Relaxed structures from a DFT study of S substituting for Ni at the coincidence interface of NiAl(110) with Si-terminated 3C-SiC(111)

They can include metastable forms and reference structures, such as a clean host or a free molecule. Learned potentials proposed many of the starting structures, and made any amorphous part.

A periodic cell (Al60C56Ni59SSi56), relaxed in r2SCAN with the first 48 atoms held:
232
Lattice="0 8.0993 0 -14.3177 0 0 -0.8607 0.5559 22.5271" pbc="T T T"
Ni -14.124 4.299 0.047
Ni -2.781 4.528 0.047
Al -9.763 6.338 0.011
Al -7.002 6.496 0.005
Ni -11.021 0.296 0.065
Ni -5.818 0.423 0.099
Ni -11.247 4.211 0.06
Ni -5.642 4.622 0.052
Ni -8.423 0.362 0.175
Si -0.983 2.911 19.941
Si -4.018 3.498 19.939
Si -2.995 0.574 19.981
Si -6.059 1.154 20.046
Si -12.248 2.318 19.992
Si -7.07 4.089 19.998
Si -10.185 4.643 19.998
Si -13.252 5.197 19.985
Si -1.98 5.768 19.963
Si -5.034 6.35 19.972
Si -8.126 6.944 19.963
Si -11.228 7.547 19.997
Si -14.271 8.115 19.969
Si -9.154 1.729 20.083
C -5.705 2.917 20.533
C -12.92 6.954 20.512
C -13.958 1.771 20.632
C -2.678 2.324 20.575
C -11.867 4.051 20.627
C -14.94 4.632 20.563
C -3.672 5.217 20.558
C -6.752 5.821 20.614
C -9.829 6.373 20.64
C -1.64 7.537 20.566
C -7.776 0.564 20.729
C -10.888 1.192 20.685
C -8.787 3.513 20.653
C -4.682 8.102 20.661
Ni -14.864 0.825 22.399
Ni -3.714 1.017 22.411
Al -13.605 2.851 22.443
Al -10.721 2.905 22.385
Al -2.242 3.004 22.447
Ni -9.293 4.966 22.406
Al -13.447 6.874 22.447
Al -7.948 3.015 22.503
Al -5.167 3.062 22.468
Al -2.092 6.977 22.46
Al -5.022 7.127 22.519
Al -1.296 0.372 1.834
Al -12.708 0.325 1.897
Al -4.195 0.419 1.934
Ni -14.2 2.366 1.915
Ni -5.66 2.449 1.933
Ni -2.791 2.423 1.878
Ni -14.12 6.417 1.862
Ni -11.252 6.393 1.93
Ni -2.712 6.465 1.933
Ni -11.287 2.323 1.961
Ni -8.482 2.382 1.962
Al -12.716 4.374 1.97
Al -9.853 4.384 1.987
Al -7.062 4.439 1.992
Al -1.299 4.42 1.952
Al -4.193 4.459 1.985
Ni -8.434 6.448 2.027
Ni -5.618 6.499 2.024
Al -9.854 0.343 2.088
Al -7.054 0.395 2.106
Ni -14.2 0.386 3.869
Ni -2.737 0.352 3.889
Al -1.343 2.385 3.934
Al -1.277 6.453 3.935
Ni -11.357 0.382 3.986
Ni -5.59 0.352 4.006
Al -12.777 2.384 3.954
Al -9.902 2.397 4.015
Al -7.031 2.408 4.027
Al -4.183 2.399 3.98
Ni -14.191 4.405 3.956
Ni -11.335 4.399 3.981
Ni -8.475 4.414 4.015
Ni -5.612 4.443 3.989
Ni -2.745 4.436 3.974
Al -12.758 6.439 3.968
Al -9.912 6.432 4.046
Al -4.157 6.453 3.981
Ni -8.473 0.383 4.111
Al -7.056 6.444 4.064
Al -1.322 0.369 5.917
Al -1.318 4.415 5.949
Al -12.825 0.366 5.965
Al -9.964 0.374 6.021
Al -7.008 0.371 6.04
Al -4.153 0.369 5.977
Ni -14.24 2.406 5.961
Ni -11.39 2.395 5.993
Ni -8.488 2.398 6.048
Ni -2.755 2.411 6.028
Al -12.785 4.432 5.993
Al -9.939 4.428 6.033
Al -7.046 4.412 6.034
Al -4.196 4.403 6
Ni -14.221 6.428 6.009
Ni -5.574 6.435 6.015
Ni -2.725 6.422 5.987
Ni -5.584 2.382 6.06
Ni -11.388 6.46 6.064
Ni -8.514 6.468 6.117
Ni -2.726 0.276 7.939
Ni -2.736 4.451 7.939
Ni -5.559 0.304 8.038
Ni -14.279 0.425 7.965
Ni -11.418 0.397 7.999
Ni -8.512 0.424 7.958
Al -12.868 2.414 7.979
Al -10.007 2.398 8.023
Al -1.396 2.385 8.042
Ni -8.506 4.319 8.049
Ni -14.273 4.401 7.971
Al -7.034 6.421 8.007
Al -4.152 6.405 8.03
Al -7.019 2.374 8.056
Al -4.142 2.361 8.105
Ni -11.412 4.44 8.071
Ni -5.627 4.402 8.089
Al -9.95 6.444 8.108
Al -1.285 6.441 8.052
Al -12.847 6.467 8.08
Al -4.08 0.3 10.016
Al -12.891 0.415 9.984
Al -10.057 0.399 10.011
Al -1.352 0.364 10.004
Al -6.97 0.574 9.972
Ni -8.682 2.273 10.041
Ni -11.595 2.4 9.995
Ni -14.365 2.458 10.034
Al -10.019 4.399 10.034
Al -4.116 4.381 9.999
Al -1.373 4.389 9.995
Al -12.883 4.457 9.993
Al -7.045 4.272 10.055
Ni -2.656 6.348 10.071
Ni -5.51 6.4 10.082
Ni -11.447 6.58 10.138
Ni -5.385 2.294 10.264
Ni -14.201 6.519 10.324
S -7.781 6.619 10.561
Ni -2.715 2.303 10.84
Si -12.16 2.29 12.303
Si -2.017 5.787 12.337
Si -6.033 1.171 12.43
Si -9.112 1.731 12.367
Si -0.905 2.857 12.359
Si -13.249 5.234 12.415
Si -5.063 6.333 12.377
Si -11.146 7.443 12.392
Si -14.226 7.994 12.409
Si -2.985 0.543 12.473
Si -4.063 3.429 12.48
Si -7.109 4.028 12.521
Si -10.145 4.615 12.474
Si -8.075 6.894 12.695
C -10.815 1.124 13.018
C -13.874 1.684 12.99
C -11.872 4.036 13.037
C -0.636 4.614 13.014
C -3.697 5.186 13.043
C -7.746 0.574 13.079
C -2.641 2.302 13.05
C -5.739 2.88 13.138
C -8.798 3.442 13.126
C -9.788 6.344 13.138
C -12.845 6.923 13.112
C -1.628 7.494 13.065
C -4.697 8.077 13.053
C -6.715 5.753 13.181
Si -10.836 1.14 14.928
Si -13.899 1.71 14.91
Si -11.871 4.03 14.941
Si -0.625 4.611 14.918
Si -3.687 5.19 14.945
Si -7.765 0.58 14.99
Si -2.655 2.302 14.954
Si -5.733 2.876 15.015
Si -8.804 3.449 15.001
Si -6.731 5.76 15.033
Si -9.818 6.349 15.013
Si -12.872 6.925 14.977
Si -1.633 7.499 14.951
Si -4.704 8.08 14.956
C -1.29 1.149 15.546
C -13.574 3.455 15.542
C -12.535 0.574 15.57
C -4.357 1.72 15.581
C -7.433 2.306 15.634
C -10.508 2.876 15.595
C -2.318 4.044 15.55
C -5.37 4.616 15.615
C -8.449 5.196 15.622
C -11.516 5.767 15.599
C -14.584 6.349 15.563
C -3.338 6.931 15.565
C -6.401 7.521 15.603
C -9.471 8.105 15.6
Si -1.304 1.154 17.443
Si -13.58 3.468 17.443
Si -2.321 4.053 17.441
Si -12.555 0.579 17.463
Si -4.367 1.726 17.479
Si -7.437 2.308 17.526
Si -10.511 2.884 17.497
Si -5.38 4.625 17.488
Si -8.458 5.197 17.497
Si -11.53 5.773 17.485
Si -14.592 6.357 17.458
Si -3.34 6.939 17.459
Si -6.405 7.528 17.487
Si -9.485 8.111 17.491
C -3.003 0.581 18.081
C -6.071 1.151 18.133
C -12.22 2.316 18.101
C -0.963 2.896 18.053
C -4.011 3.474 18.059
C -7.089 4.06 18.11
C -10.158 4.627 18.113
C -13.227 5.197 18.076
C -1.975 5.791 18.061
C -5.042 6.378 18.088
C -8.116 6.955 18.096
C -11.18 7.53 18.103
C -14.259 8.115 18.068
C -9.143 1.739 18.164

A periodic cell (Al60C56Ni59SSi56), relaxed in r2SCAN with the first 48 atoms held:
232
Lattice="0 8.0993 0 -14.3177 0 0 -0.8607 0.5559 22.5271" pbc="T T T"
Ni -14.124 4.299 0.047
Ni -2.781 4.528 0.047
Al -9.763 6.338 0.011
Al -7.002 6.496 0.005
Ni -11.021 0.296 0.065
Ni -5.818 0.423 0.099
Ni -11.247 4.211 0.06
Ni -5.642 4.622 0.052
Ni -8.423 0.362 0.175
Si -0.983 2.911 19.941
Si -4.018 3.498 19.939
Si -2.995 0.574 19.981
Si -6.059 1.154 20.046
Si -12.248 2.318 19.992
Si -7.07 4.089 19.998
Si -10.185 4.643 19.998
Si -13.252 5.197 19.985
Si -1.98 5.768 19.963
Si -5.034 6.35 19.972
Si -8.126 6.944 19.963
Si -11.228 7.547 19.997
Si -14.271 8.115 19.969
Si -9.154 1.729 20.083
C -5.705 2.917 20.533
C -12.92 6.954 20.512
C -13.958 1.771 20.632
C -2.678 2.324 20.575
C -11.867 4.051 20.627
C -14.94 4.632 20.563
C -3.672 5.217 20.558
C -6.752 5.821 20.614
C -9.829 6.373 20.64
C -1.64 7.537 20.566
C -7.776 0.564 20.729
C -10.888 1.192 20.685
C -8.787 3.513 20.653
C -4.682 8.102 20.661
Ni -14.864 0.825 22.399
Ni -3.714 1.017 22.411
Al -13.605 2.851 22.443
Al -10.721 2.905 22.385
Al -2.242 3.004 22.447
Ni -9.293 4.966 22.406
Al -13.447 6.874 22.447
Al -7.948 3.015 22.503
Al -5.167 3.062 22.468
Al -2.092 6.977 22.46
Al -5.022 7.127 22.519
Al -1.281 0.418 1.837
Al -12.704 0.377 1.909
Al -4.19 0.472 1.928
Ni -14.182 2.407 1.927
Ni -5.658 2.502 1.923
Ni -2.78 2.479 1.88
Al -1.279 4.477 1.948
Ni -11.253 6.448 1.93
Ni -14.105 6.464 1.853
Ni -2.702 6.515 1.929
Ni -11.291 2.375 1.969
Ni -8.493 2.442 1.953
Al -12.711 4.43 1.975
Al -9.857 4.442 1.983
Al -7.065 4.496 1.984
Al -4.195 4.52 1.98
Ni -8.439 6.515 2.028
Ni -5.618 6.552 2.016
Al -9.862 0.412 2.079
Al -7.053 0.466 2.094
Ni -14.179 0.504 3.905
Ni -2.719 0.505 3.88
Al -1.304 2.522 3.932
Ni -2.725 4.545 3.94
Al -1.277 6.585 3.936
Ni -11.335 0.515 4.005
Ni -5.592 0.482 3.994
Al -12.753 2.521 3.98
Al -9.891 2.532 4.031
Al -7.045 2.541 4.013
Al -4.201 2.531 3.951
Ni -14.172 4.548 3.971
Ni -11.318 4.535 3.989
Ni -8.482 4.566 3.995
Ni -5.62 4.588 3.985
Al -12.742 6.571 3.966
Al -9.911 6.565 4.035
Al -7.048 6.582 4.038
Al -4.14 6.592 3.971
Ni -8.483 0.501 4.076
Al -4.152 0.581 5.949
Al -1.33 0.587 5.924
Ni -2.759 2.623 5.925
Al -1.311 4.644 5.947
Al -12.776 0.588 5.979
Al -9.91 0.586 6.046
Al -7.021 0.577 6.009
Ni -14.194 2.621 5.994
Ni -5.625 2.61 6.041
Al -12.755 4.645 6.005
Al -9.915 4.621 6.048
Al -7.065 4.614 6.007
Al -4.174 4.624 5.95
Ni -2.738 6.647 6.006
Ni -14.194 6.682 6.006
Ni -5.587 6.651 6.004
Ni -11.341 2.605 6.053
Ni -8.464 2.582 6.072
Ni -11.345 6.686 6.052
Ni -8.491 6.663 6.053
Ni -14.233 0.651 7.925
Al -1.358 2.688 7.924
Ni -5.602 4.734 7.937
Ni -2.77 4.671 7.949
Ni -5.577 0.541 7.959
Ni -8.418 0.609 8.024
Ni -11.351 0.676 8.006
Ni -2.773 0.704 7.98
Al -4.244 2.661 7.997
Ni -14.237 4.762 7.964
Al -7.022 6.686 8.019
Al -4.124 6.716 8.037
Al -1.337 6.757 8.003
Al -7.001 2.644 8.13
Al -12.831 2.684 8.064
Al -9.888 2.66 8.104
Ni -11.383 4.67 8.094
Ni -8.465 4.668 8.069
Al -12.787 6.743 8.073
Al -9.912 6.7 8.068
Al -1.404 0.63 9.908
Al -1.418 4.904 9.909
Al -9.863 0.64 10.035
Al -6.985 0.633 10.028
Al -12.739 0.685 10.011
Al -4.245 0.699 10.025
Ni -3.02 2.791 9.991
Al -7.032 4.711 10.002
Al -4.277 4.732 9.982
Al -12.792 4.782 10.035
Ni -5.542 6.698 10.024
Ni -8.38 6.757 10.023
Ni -11.425 2.646 10.056
Al -9.912 4.739 10.06
Ni -11.294 6.857 10.072
Ni -8.47 2.59 10.187
Ni -14.234 6.939 10.165
Ni -2.788 6.798 10.286
S -0.859 2.761 10.605
Ni -5.715 2.693 10.847
Si -5.101 6.29 12.325
Si -8.161 6.84 12.341
Si -2.998 0.421 12.44
Si -9.119 1.677 12.414
Si -12.153 2.247 12.353
Si -3.993 3.352 12.407
Si -2.03 5.737 12.408
Si -11.189 7.394 12.378
Si -14.241 7.951 12.415
Si -6.07 1.047 12.505
Si -7.125 3.936 12.487
Si -10.177 4.554 12.502
Si -13.234 5.121 12.471
Si -0.948 2.783 12.712
C -10.827 1.064 13.041
C -3.722 5.12 13.021
C -6.776 5.703 13.039
C -7.781 0.485 13.058
C -13.868 1.623 13.072
C -2.67 2.189 13.101
C -5.72 2.805 13.082
C -8.808 3.39 13.124
C -11.868 3.967 13.113
C -0.643 4.568 13.092
C -9.822 6.296 13.106
C -12.877 6.853 13.107
C -1.621 7.432 13.11
C -4.709 7.998 13.077
Si -10.837 1.091 14.946
Si -3.709 5.143 14.93
Si -6.771 5.725 14.941
Si -7.784 0.511 14.96
Si -13.886 1.653 14.972
Si -2.689 2.236 14.992
Si -5.738 2.83 14.988
Si -8.808 3.407 15.004
Si -11.867 3.986 14.987
Si -0.627 4.588 14.984
Si -9.823 6.312 14.975
Si -12.879 6.877 14.98
Si -1.636 7.455 14.982
Si -4.717 8.024 14.966
C -12.529 0.521 15.597
C -1.297 1.105 15.578
C -4.386 1.671 15.595
C -7.436 2.255 15.607
C -10.505 2.829 15.613
C -13.577 3.414 15.579
C -2.337 4 15.559
C -5.402 4.582 15.568
C -8.459 5.16 15.597
C -11.517 5.733 15.606
C -14.586 6.319 15.601
C -3.348 6.883 15.569
C -6.419 7.465 15.578
C -9.476 8.058 15.6
Si -2.335 4.031 17.447
Si -12.551 0.549 17.481
Si -1.311 1.13 17.462
Si -4.386 1.701 17.486
Si -7.439 2.28 17.512
Si -10.507 2.857 17.506
Si -13.582 3.445 17.467
Si -5.399 4.604 17.463
Si -8.461 5.175 17.48
Si -11.528 5.753 17.488
Si -14.592 6.338 17.482
Si -3.349 6.912 17.462
Si -6.417 7.493 17.471
Si -9.485 8.083 17.488
C -3.013 0.56 18.084
C -6.082 1.122 18.13
C -12.22 2.294 18.109
C -0.972 2.878 18.061
C -4.028 3.456 18.053
C -7.096 4.037 18.099
C -10.157 4.607 18.111
C -13.226 5.179 18.086
C -1.981 5.771 18.067
C -5.052 6.353 18.081
C -8.12 6.93 18.094
C -11.177 7.508 18.111
C -14.26 8.098 18.082
C -9.142 1.714 18.163

A periodic cell (Al60C56Ni59SSi56), relaxed in r2SCAN with the first 48 atoms held:
232
Lattice="0 8.0993 0 -14.3177 0 0 -0.8607 0.5559 22.5271" pbc="T T T"
Ni -14.124 4.299 0.047
Ni -2.781 4.528 0.047
Al -9.763 6.338 0.011
Al -7.002 6.496 0.005
Ni -11.021 0.296 0.065
Ni -5.818 0.423 0.099
Ni -11.247 4.211 0.06
Ni -5.642 4.622 0.052
Ni -8.423 0.362 0.175
Si -0.983 2.911 19.941
Si -4.018 3.498 19.939
Si -2.995 0.574 19.981
Si -6.059 1.154 20.046
Si -12.248 2.318 19.992
Si -7.07 4.089 19.998
Si -10.185 4.643 19.998
Si -13.252 5.197 19.985
Si -1.98 5.768 19.963
Si -5.034 6.35 19.972
Si -8.126 6.944 19.963
Si -11.228 7.547 19.997
Si -14.271 8.115 19.969
Si -9.154 1.729 20.083
C -5.705 2.917 20.533
C -12.92 6.954 20.512
C -13.958 1.771 20.632
C -2.678 2.324 20.575
C -11.867 4.051 20.627
C -14.94 4.632 20.563
C -3.672 5.217 20.558
C -6.752 5.821 20.614
C -9.829 6.373 20.64
C -1.64 7.537 20.566
C -7.776 0.564 20.729
C -10.888 1.192 20.685
C -8.787 3.513 20.653
C -4.682 8.102 20.661
Ni -14.864 0.825 22.399
Ni -3.714 1.017 22.411
Al -13.605 2.851 22.443
Al -10.721 2.905 22.385
Al -2.242 3.004 22.447
Ni -9.293 4.966 22.406
Al -13.447 6.874 22.447
Al -7.948 3.015 22.503
Al -5.167 3.062 22.468
Al -2.092 6.977 22.46
Al -5.022 7.127 22.519
Al -1.261 0.384 1.837
Al -12.671 0.339 1.901
Al -4.163 0.432 1.936
Ni -14.166 2.377 1.916
Ni -2.767 2.433 1.878
Ni -5.625 2.463 1.935
Al -1.272 4.435 1.949
Ni -14.09 6.428 1.858
Ni -11.217 6.405 1.927
Ni -2.683 6.48 1.929
Ni -11.237 2.336 1.954
Ni -8.436 2.396 1.96
Al -12.681 4.388 1.963
Al -9.803 4.399 1.968
Al -7.018 4.454 1.988
Al -4.162 4.474 1.985
Ni -8.389 6.469 2.022
Ni -5.575 6.514 2.017
Al -9.813 0.359 2.079
Al -7.008 0.415 2.101
Ni -14.132 0.428 3.881
Ni -2.677 0.395 3.892
Al -12.681 2.418 3.934
Al -1.282 2.425 3.925
Ni -14.122 4.441 3.938
Al -12.677 6.478 3.949
Al -1.216 6.492 3.935
Ni -11.253 0.417 3.991
Ni -5.524 0.388 4.015
Al -9.788 2.429 4.003
Al -6.955 2.442 4.04
Al -4.128 2.434 3.984
Ni -11.233 4.43 3.95
Ni -8.385 4.465 3.993
Ni -5.545 4.48 3.989
Ni -2.686 4.47 3.967
Al -9.827 6.467 4.024
Al -6.967 6.477 4.049
Al -4.093 6.493 3.988
Ni -8.377 0.396 4.089
Al -12.685 0.431 5.941
Al -1.226 0.428 5.915
Ni -14.114 2.47 5.901
Al -12.643 4.494 5.935
Al -1.22 4.488 5.931
Al -9.804 0.429 6.026
Al -4.061 0.427 5.995
Ni -11.199 2.449 5.959
Ni -2.681 2.473 6
Al -9.794 4.482 6.013
Al -6.947 4.459 6.044
Al -4.102 4.469 5.996
Ni -14.084 6.506 5.988
Ni -11.243 6.528 6.035
Ni -5.506 6.492 6.026
Ni -2.65 6.497 6.005
Al -6.902 0.432 6.061
Ni -8.354 2.426 6.076
Ni -5.497 2.442 6.103
Ni -8.372 6.516 6.064
Ni -14.097 0.498 7.919
Al -12.609 2.489 7.858
Al -1.201 2.473 7.912
Ni -14.067 4.475 7.888
Ni -2.631 4.507 7.949
Ni -8.337 0.448 8.029
Ni -2.595 0.376 7.994
Ni -11.232 0.485 7.976
Ni -11.235 4.526 8.008
Al -4.036 6.492 8.037
Al -1.158 6.514 7.97
Ni -5.419 0.406 8.077
Al -4.034 2.441 8.128
Al -9.788 2.491 8.069
Ni -8.376 4.502 8.078
Ni -5.485 4.48 8.062
Al -9.818 6.54 8.069
Al -6.914 6.512 8.056
Al -12.683 6.555 8.055
Al -6.904 2.461 8.153
Ni -13.853 2.571 9.779
Al -1.111 0.333 9.93
Al -1.057 4.645 9.869
Al -12.639 0.491 9.965
Al -9.787 0.483 10.027
Ni -11.353 2.511 10.002
Al -12.614 4.613 9.981
Al -9.82 4.566 10.044
Ni -5.438 6.485 10.012
Ni -8.351 6.618 10.037
Al -6.892 0.423 10.063
Al -3.997 0.394 10.102
Al -6.959 4.541 10.055
Al -4.073 4.471 10.051
Ni -2.549 6.384 10.069
Ni -11.234 6.697 10.132
Ni -8.449 2.439 10.165
Ni -5.457 2.411 10.327
Ni -13.97 6.6 10.378
S -1.52 2.526 10.637
Si -12.273 2.292 12.316
Si -5.187 6.33 12.348
Si -9.193 1.718 12.4
Si -13.359 5.218 12.438
Si -2.136 5.765 12.36
Si -8.221 6.878 12.364
Si -11.261 7.431 12.399
Si -14.339 7.987 12.444
Si -3.132 0.518 12.489
Si -6.138 1.139 12.47
Si -4.181 3.395 12.453
Si -7.21 3.984 12.503
Si -10.256 4.608 12.483
Si -1.083 2.809 12.695
C -10.92 1.114 13.011
C -13.974 1.67 13.05
C -11.978 4.028 13.04
C -0.742 4.597 13.049
C -3.813 5.17 13.041
C -7.854 0.533 13.055
C -8.905 3.434 13.122
C -6.855 5.749 13.073
C -9.895 6.336 13.113
C -12.953 6.911 13.13
C -1.735 7.474 13.082
C -4.817 8.042 13.101
C -2.811 2.261 13.154
C -5.85 2.856 13.154
Si -10.908 1.127 14.932
Si -3.775 5.18 14.941
Si -7.845 0.546 14.959
Si -13.964 1.687 14.961
Si -2.777 2.275 15.018
Si -5.821 2.861 15.023
Si -8.878 3.439 15.001
Si -11.945 4.024 14.951
Si -0.702 4.612 14.963
Si -6.831 5.759 14.96
Si -9.883 6.342 14.98
Si -12.945 6.911 14.993
Si -1.716 7.486 14.965
Si -4.794 8.057 14.977
C -12.596 0.558 15.59
C -1.366 1.135 15.572
C -4.461 1.698 15.625
C -7.515 2.283 15.628
C -10.58 2.866 15.593
C -13.642 3.446 15.561
C -2.398 4.035 15.57
C -5.461 4.615 15.592
C -8.521 5.187 15.603
C -11.58 5.759 15.598
C -14.654 6.345 15.584
C -3.412 6.917 15.578
C -6.486 7.497 15.596
C -9.542 8.09 15.591
Si -12.59 0.569 17.477
Si -1.349 1.146 17.459
Si -4.426 1.717 17.5
Si -7.485 2.296 17.52
Si -10.551 2.877 17.497
Si -13.62 3.464 17.457
Si -2.37 4.051 17.452
Si -5.433 4.624 17.473
Si -8.498 5.192 17.483
Si -11.566 5.767 17.484
Si -14.633 6.353 17.473
Si -3.385 6.932 17.465
Si -6.457 7.513 17.48
Si -9.525 8.101 17.484
C -3.045 0.575 18.091
C -6.12 1.138 18.141
C -12.255 2.311 18.105
C -1.002 2.892 18.059
C -4.058 3.472 18.061
C -7.129 4.052 18.106
C -10.192 4.62 18.11
C -13.261 5.194 18.081
C -2.012 5.789 18.071
C -5.084 6.372 18.088
C -8.156 6.946 18.096
C -11.212 7.522 18.106
C -14.293 8.111 18.078
C -9.183 1.73 18.164

A periodic cell (Al60C56Ni59SSi56), relaxed in r2SCAN with the first 48 atoms held:
232
Lattice="0 8.0993 0 -14.3177 0 0 -0.8607 0.5559 22.5271" pbc="T T T"
Ni -14.124 4.299 0.047
Ni -2.781 4.528 0.047
Al -9.763 6.338 0.011
Al -7.002 6.496 0.005
Ni -11.021 0.296 0.065
Ni -5.818 0.423 0.099
Ni -11.247 4.211 0.06
Ni -5.642 4.622 0.052
Ni -8.423 0.362 0.175
Si -0.983 2.911 19.941
Si -4.018 3.498 19.939
Si -2.995 0.574 19.981
Si -6.059 1.154 20.046
Si -12.248 2.318 19.992
Si -7.07 4.089 19.998
Si -10.185 4.643 19.998
Si -13.252 5.197 19.985
Si -1.98 5.768 19.963
Si -5.034 6.35 19.972
Si -8.126 6.944 19.963
Si -11.228 7.547 19.997
Si -14.271 8.115 19.969
Si -9.154 1.729 20.083
C -5.705 2.917 20.533
C -12.92 6.954 20.512
C -13.958 1.771 20.632
C -2.678 2.324 20.575
C -11.867 4.051 20.627
C -14.94 4.632 20.563
C -3.672 5.217 20.558
C -6.752 5.821 20.614
C -9.829 6.373 20.64
C -1.64 7.537 20.566
C -7.776 0.564 20.729
C -10.888 1.192 20.685
C -8.787 3.513 20.653
C -4.682 8.102 20.661
Ni -14.864 0.825 22.399
Ni -3.714 1.017 22.411
Al -13.605 2.851 22.443
Al -10.721 2.905 22.385
Al -2.242 3.004 22.447
Ni -9.293 4.966 22.406
Al -13.447 6.874 22.447
Al -7.948 3.015 22.503
Al -5.167 3.062 22.468
Al -2.092 6.977 22.46
Al -5.022 7.127 22.519
Al -1.273 0.314 1.83
Al -12.679 0.262 1.89
Al -4.169 0.354 1.945
Ni -14.178 2.307 1.916
Ni -5.631 2.385 1.946
Ni -2.772 2.36 1.886
Al -1.274 4.349 1.95
Ni -11.232 6.321 1.918
Ni -14.099 6.358 1.852
Ni -2.691 6.399 1.941
Ni -11.248 2.262 1.96
Ni -8.438 2.303 1.99
Al -12.694 4.297 1.973
Al -9.813 4.308 1.975
Al -7.023 4.366 1.998
Al -4.169 4.387 1.987
Ni -8.389 6.376 2.011
Ni -5.575 6.437 2.023
Al -9.822 0.256 2.075
Al -7.009 0.312 2.111
Ni -14.149 0.213 3.856
Ni -2.679 0.198 3.893
Al -1.274 2.219 3.947
Al -12.695 6.271 3.943
Al -1.225 6.288 3.926
Ni -11.29 0.212 3.97
Ni -5.527 0.176 4.047
Al -12.728 2.212 3.954
Al -9.843 2.222 4.019
Al -4.123 2.229 4.002
Ni -14.145 4.248 3.968
Ni -11.267 4.218 3.973
Ni -8.412 4.235 4.015
Ni -5.544 4.267 4.011
Ni -2.686 4.264 3.966
Al -9.853 6.255 4.015
Al -4.099 6.282 3.992
Ni -8.409 0.196 4.086
Al -6.96 2.231 4.054
Al -6.986 6.263 4.051
Al -12.726 8.207 5.929
Al -1.22 8.209 5.922
Ni -14.141 2.145 6.014
Ni -11.308 2.137 6
Ni -8.42 2.12 6.037
Ni -2.641 2.119 6.043
Al -6.973 4.146 6.044
Al -4.075 4.128 6.02
Al -1.252 4.139 5.969
Al -12.695 4.159 5.96
Al -9.837 4.163 6.04
Ni -14.119 6.143 5.971
Ni -5.499 6.141 6.038
Ni -11.291 6.173 6.033
Ni -2.629 6.166 5.967
Al -9.877 8.208 6.015
Al -6.949 8.196 6.049
Al -4.04 8.199 5.995
Ni -5.484 2.09 6.115
Ni -8.435 6.2 6.054
Ni -14.113 4.097 7.932
Ni -14.103 8.067 7.913
Al -9.885 2.082 8.02
Al -6.965 2.064 8.036
Ni -11.329 4.065 8.006
Al -6.974 6.098 8.021
Al -3.988 6.076 8.008
Al -1.167 6.076 7.99
Ni -5.434 8.062 7.977
Ni -2.566 8.08 7.988
Ni -11.331 8.2 7.971
Ni -8.426 8.164 7.995
Al -4.038 2.032 8.129
Al -1.187 2.014 8.103
Al -12.768 2.052 8.054
Ni -2.602 4.031 8.056
Ni -8.386 4.067 8.127
Ni -5.492 4.129 8.051
Al -12.667 6.11 8.059
Al -9.884 6.12 8.078
Al -6.997 7.829 9.94
Ni -11.383 2.067 10.036
Al -12.725 4.008 10.007
Al -1.133 3.975 10.014
Al -9.905 4.069 10.015
Ni -2.443 5.997 10.003
Ni -5.328 6.136 10.001
Al -3.918 8.023 10.002
Al -1.111 8.034 10.001
Al -12.706 8.093 9.988
Al -9.917 8.116 9.989
Ni -8.613 1.976 10.073
Al -4.019 4.058 10.064
Al -6.95 4.223 10.077
Ni -14.014 5.967 10.093
Ni -8.543 6.155 10.14
Ni -2.514 1.908 10.265
Ni -11.293 6.149 10.295
S -6.42 1.768 10.6
Ni -14.077 1.901 10.823
Si -2.1 5.845 12.314
Si -5.155 6.39 12.342
Si -3.069 0.675 12.405
Si -9.195 1.783 12.362
Si -12.225 2.358 12.364
Si -10.251 4.717 12.448
Si -13.342 5.286 12.353
Si -8.19 6.932 12.419
Si -11.245 7.485 12.418
Si -1.066 2.934 12.489
Si -4.111 3.525 12.487
Si -7.165 4.125 12.518
Si -14.318 8.14 12.456
Si -6.172 1.244 12.688
C -10.894 1.171 13.02
C -13.96 1.794 13.047
C -11.958 4.106 13.037
C -0.715 4.695 13.027
C -1.718 7.579 13.023
C -4.781 8.155 13.034
C -7.864 0.604 13.095
C -2.743 2.374 13.121
C -8.882 3.518 13.076
C -3.768 5.282 13.067
C -6.813 5.851 13.125
C -9.875 6.413 13.136
C -12.96 6.993 13.074
C -5.797 2.973 13.189
Si -10.895 1.185 14.939
Si -11.933 4.085 14.942
Si -0.684 4.672 14.93
Si -3.744 5.257 14.946
Si -1.695 7.558 14.93
Si -7.849 0.607 14.991
Si -13.96 1.776 14.954
Si -2.724 2.352 14.992
Si -5.785 2.953 15.043
Si -8.862 3.505 14.973
Si -6.803 5.834 14.986
Si -9.87 6.399 14.999
Si -12.943 6.976 14.962
Si -4.759 8.134 14.961
C -12.594 0.62 15.57
C -1.343 1.195 15.561
C -4.421 1.769 15.606
C -7.497 2.351 15.621
C -10.562 2.925 15.583
C -13.628 3.514 15.558
C -2.372 4.1 15.565
C -5.433 4.692 15.615
C -8.503 5.244 15.605
C -11.576 5.821 15.586
C -14.644 6.407 15.56
C -3.388 6.992 15.566
C -6.459 7.572 15.598
C -9.537 8.145 15.611
Si -2.355 4.087 17.446
Si -12.587 0.605 17.467
Si -1.336 1.181 17.453
Si -4.406 1.756 17.491
Si -7.475 2.337 17.518
Si -10.542 2.913 17.491
Si -13.612 3.501 17.453
Si -5.417 4.666 17.485
Si -8.489 5.225 17.484
Si -11.564 5.804 17.478
Si -14.626 6.39 17.458
Si -3.371 6.975 17.461
Si -6.439 7.557 17.483
Si -9.52 8.135 17.497
C -3.032 0.609 18.089
C -6.106 1.176 18.136
C -12.247 2.342 18.099
C -0.992 2.922 18.056
C -4.045 3.505 18.06
C -7.119 4.085 18.108
C -10.187 4.653 18.105
C -13.256 5.226 18.076
C -2.003 5.822 18.065
C -5.069 6.41 18.091
C -8.144 6.978 18.095
C -11.21 7.553 18.104
C -14.286 8.141 18.073
C -9.173 1.762 18.163
